Relaxed surfaces of SrBe4O5 (Cmm2)

Miller indices refer to the conventional cell with roughly a = 5.3 Å, b = 8.8 Å, c = 4.6 Å. A slab's termination, or an adsorbate's site, needn't be the most stable one. Unless it was free, the lattice is the bulk crystal's, which may come from another functional.

A (010) slab with F added as an adsorbate (16 Be, 1 F, 20 O and 4 Sr atoms, net moment 1 μB), relaxed in r2SCAN with the first 22 atoms held:
41
Lattice="5.2497 0 0 0 9.2269 0 0 0 24.1334" pbc="T T F"
O 2.625 8.997 6.372
Sr 0 9.161 6.441
Be 2.625 9.208 7.878
Be 2.625 4.635 8.34
O 0 7.713 8.436
O 1.306 0.78 8.544
O 3.944 0.78 8.544
Be 1.286 2.316 8.535
Be 3.963 2.316 8.535
O 0 3.098 8.525
O 2.625 3.102 8.619
O 1.339 5.392 8.65
O 3.911 5.392 8.65
Be 1.315 6.925 8.619
Be 3.935 6.925 8.619
O 2.625 7.709 8.863
Be 0 4.595 9.206
Be 0 0.016 9.253
Sr 2.625 0.211 10.664
O 0 4.558 10.828
O 0 9.171 10.806
Sr 2.625 4.824 10.969
Be 5.204 4.566 12.391
Be 5.218 9.078 12.42
O 2.579 2.988 12.86
O 1.308 0.67 12.998
O 3.871 0.673 12.979
Be 1.253 2.185 13.038
Be 3.914 2.19 13.035
O 5.212 7.581 12.968
O 3.885 5.242 13.102
Be 1.256 6.858 13.129
O 5.21 3.001 13.198
O 1.273 5.289 13.152
O 2.594 7.603 13.171
Be 2.59 9.122 13.331
Be 3.961 6.84 13.543
Be 2.585 4.462 13.633
O 2.56 4.12 15.227
Sr 5.152 4.59 15.183
F 4.153 6.68 15.176

A (010) slab with F added as an adsorbate (16 Be, 1 F, 20 O and 4 Sr atoms, net moment 0.4 μB), relaxed in r2SCAN with the first 22 atoms held:
41
Lattice="5.2497 0 0 0 9.2269 0 0 0 24.1334" pbc="T T F"
O 2.625 8.997 6.372
Sr 0 9.161 6.441
Be 2.625 9.208 7.878
Be 2.625 4.635 8.34
O 0 7.713 8.436
O 1.306 0.78 8.544
O 3.944 0.78 8.544
Be 1.286 2.316 8.535
Be 3.963 2.316 8.535
O 0 3.098 8.525
O 2.625 3.102 8.619
O 1.339 5.392 8.65
O 3.911 5.392 8.65
Be 1.315 6.925 8.619
Be 3.935 6.925 8.619
O 2.625 7.709 8.863
Be 0 4.595 9.206
Be 0 0.016 9.253
Sr 2.625 0.211 10.664
O 0 4.558 10.828
O 0 9.171 10.806
Sr 2.625 4.824 10.969
Be 0 0.012 12.443
Be 0 4.604 12.39
O 2.625 7.631 12.414
O 1.348 0.788 12.918
O 3.902 0.788 12.917
Be 1.315 6.966 12.887
Be 3.934 6.966 12.887
O 2.625 3.124 12.97
O 0 7.697 12.999
Be 1.305 2.285 13.092
Be 3.945 2.285 13.091
O 1.31 5.405 13.083
O 3.939 5.405 13.082
O 0 3.128 13.268
Be 2.625 9.172 13.456
Be 2.625 4.616 13.677
F 2.625 8.56 14.819
Sr 0 4.841 15.132
O 2.625 4.54 15.27

A (010) slab (16 Be, 20 O and 4 Sr atoms), relaxed in r2SCAN with the first 22 atoms held:
40
Lattice="5.2497 0 0 0 9.2269 0 0 0 24.1334" pbc="T T F"
O 2.625 8.997 6.372
Sr 0 9.161 6.441
Be 2.625 9.208 7.878
Be 2.625 4.635 8.34
O 0 7.713 8.436
O 1.306 0.78 8.544
O 3.944 0.78 8.544
Be 1.286 2.316 8.535
Be 3.963 2.316 8.535
O 0 3.098 8.525
O 2.625 3.102 8.619
O 1.339 5.392 8.65
O 3.911 5.392 8.65
Be 1.315 6.925 8.619
Be 3.935 6.925 8.619
O 2.625 7.709 8.863
Be 0 4.595 9.206
Be 0 0.016 9.253
Sr 2.625 0.211 10.664
O 0 4.558 10.828
O 0 9.171 10.806
Sr 2.625 4.824 10.969
Be 0 4.628 12.38
Be 0 9.208 12.427
O 2.625 3.094 12.769
O 1.339 0.779 12.984
O 3.911 0.779 12.984
Be 1.315 2.311 13.013
Be 3.935 2.311 13.014
O 2.626 7.716 13.012
O 1.306 5.394 13.089
O 3.943 5.393 13.09
Be 1.287 6.93 13.098
Be 3.964 6.93 13.098
O 0.001 7.711 13.108
O 0 3.1 13.197
Be 2.625 0.022 13.293
Be 2.625 4.594 13.756
Sr 0.002 4.549 15.191
O 2.623 4.383 15.262

A (010) slab (16 Be, 20 O and 4 Sr atoms), relaxed in HSE06+D4 with the first 22 atoms held:
40
Lattice="5.2497 0 0 0 9.2269 0 0 0 24.1334" pbc="T T F"
O 2.625 8.997 6.372
Sr 0 9.161 6.441
Be 2.625 9.208 7.878
Be 2.625 4.635 8.34
O 0 7.713 8.436
O 1.306 0.78 8.544
O 3.944 0.78 8.544
Be 1.286 2.316 8.535
Be 3.963 2.316 8.535
O 0 3.098 8.525
O 2.625 3.102 8.619
O 1.339 5.392 8.65
O 3.911 5.392 8.65
Be 1.315 6.925 8.619
Be 3.935 6.925 8.619
O 2.625 7.709 8.863
Be 0 4.595 9.206
Be 0 0.016 9.253
Sr 2.625 0.211 10.664
O 0 4.558 10.828
O 0 9.171 10.806
Sr 2.625 4.824 10.969
Be 0 0.01 12.414
Be 0 4.661 12.364
O 2.625 3.13 12.786
O 1.34 0.816 12.962
O 3.909 0.816 12.962
Be 1.314 2.347 13.011
Be 3.936 2.347 13.011
O 2.625 7.754 12.994
O 1.307 5.434 13.057
O 3.943 5.434 13.057
Be 1.287 6.968 13.078
Be 3.963 6.968 13.078
O 0 7.744 13.103
O 0 3.134 13.198
Be 2.625 0.06 13.271
Be 2.625 4.644 13.74
O 2.625 4.475 15.244
Sr 0 4.618 15.157

A (010) slab with F added as an adsorbate (16 Be, 1 F, 20 O and 4 Sr atoms, net moment 1 μB), relaxed in HSE06+D4 with the first 22 atoms held:
41
Lattice="5.2497 0 0 0 9.2269 0 0 0 24.1334" pbc="T T F"
O 2.625 8.997 6.372
Sr 0 9.161 6.441
Be 2.625 9.208 7.878
Be 2.625 4.635 8.34
O 0 7.713 8.436
O 1.306 0.78 8.544
O 3.944 0.78 8.544
Be 1.286 2.316 8.535
Be 3.963 2.316 8.535
O 0 3.098 8.525
O 2.625 3.102 8.619
O 1.339 5.392 8.65
O 3.911 5.392 8.65
Be 1.315 6.925 8.619
Be 3.935 6.925 8.619
O 2.625 7.709 8.863
Be 0 4.595 9.206
Be 0 0.016 9.253
Sr 2.625 0.211 10.664
O 0 4.558 10.828
O 0 9.171 10.806
Sr 2.625 4.824 10.969
Be 5.204 4.584 12.373
Be 5.217 9.097 12.402
O 2.578 3.014 12.89
O 1.307 0.698 12.985
O 3.868 0.7 12.965
Be 1.251 2.208 13.035
Be 3.913 2.212 13.033
O 5.213 7.606 12.978
O 1.275 5.316 13.142
O 3.885 5.267 13.092
Be 1.256 6.888 13.114
O 5.209 3.024 13.198
O 2.592 7.631 13.157
Be 2.588 9.151 13.313
Be 3.957 6.873 13.529
Be 2.586 4.493 13.609
Sr 5.154 4.635 15.139
O 2.56 4.157 15.227
F 4.122 6.694 15.17
